P4O2S2TeSe (Cm)

This crystal was derived from Sb2OSSe (C2/m; itself a constructed crystal) by replacing 50% of the Se by Te in an ordered pattern, then replacing Sb by P.

Method
r2SCAN+D3(BJ): meta-GGA DFT (our DFT code), gave the structure
HSE06+D3(BJ): hybrid DFT (our DFT code), relaxed for itself

Computing times, on virtual CPUs of a shared AMD EPYC server
Method | k-points | One run
r2SCAN+D3(BJ) (our DFT code) | 8×8×3 | 2.1 min on 1 CPU
SCAN (VASP) | 8×8×3 | not given
LMBJ (VASP) | 8×8×3 | not given
DD-r2SCANH (VASP) | 4×4×2 | not given
HSE06+D3(BJ) (our DFT code) | 4×4×2 | 1.8 min on 1 CPU
One run is the wall time to compute the 10-atom cell from scratch, at fixed geometry with those k-points, plus any analysis of its bands, orbitals and charges, which differs between methods. One run of DD-r2SCANH (VASP) leaves out the run for its permittivity. Semilocal runs correct the energies, forces and stresses of HSE06+D3(BJ) (our DFT code) for a coarse k-mesh, and a single run's time leaves them out.

A machine-learned potential finds that this structure, once disturbed, distorts and gains at least 73 meV per atom. Spin-orbit coupling is left out of the properties listed below, though the crystal holds Te. The formation energy's elemental references include orthorhombic P and the S8 molecule. HSE06+D3(BJ) (our DFT code): In tests on layered crystals, this functional made a layer's own lattice about 1% too small, and put the layers about 3% too close. The HSE06+D3(BJ) k-mesh is coarse, which can put its gap about 0.05 eV off.

Structure
The crystal is monoclinic (Cm). Its primitive cell in POSCAR format:
P4O2S2TeSe
1.0
-1.8999 -5.3392 0.1471
1.8999 -5.3392 0.1471
0 2.0856 9.4209
O S Te Se P
2 2 1 1 4
Direct
0.2564 0.2564 0.0674
0.7354 0.7354 0.9427
0.3353 0.3353 0.403
0.6669 0.6669 0.5847
0.4213 0.4213 0.8006
0.5888 0.5888 0.2007
0.1409 0.1409 0.3898
0.8633 0.8633 0.5992
0.2118 0.2118 0.8938
0.7798 0.7798 0.1182

Stability
At 0 K, r2SCAN+D3(BJ) finds it unstable, with imaginary vibration at the zone centre (down to 437i cm⁻¹).

Properties
Property | Method and value
Band gap (eV) | r2SCAN+D3(BJ) gives 0.94, HSE06+D3(BJ) gives 1.05
Formation energy (eV/atom) | r2SCAN+D3(BJ) gives −0.369, HSE06+D3(BJ) gives −0.350
Volume per atom (Å³) | r2SCAN+D3(BJ) gives 19.23, HSE06+D3(BJ) gives 17.92
Harmonic-mean electron mass (m_e) | r2SCAN+D3(BJ) gives 0.346, HSE06+D3(BJ) gives 0.284

In r2SCAN+D3(BJ) the gap is indirect. Local-orbital PBEsol in the program CP2K disagrees on the band gap, giving 0.66 eV. The hybrid DD-r2SCANH in the program VASP disagrees on the band gap, giving 1.32 eV.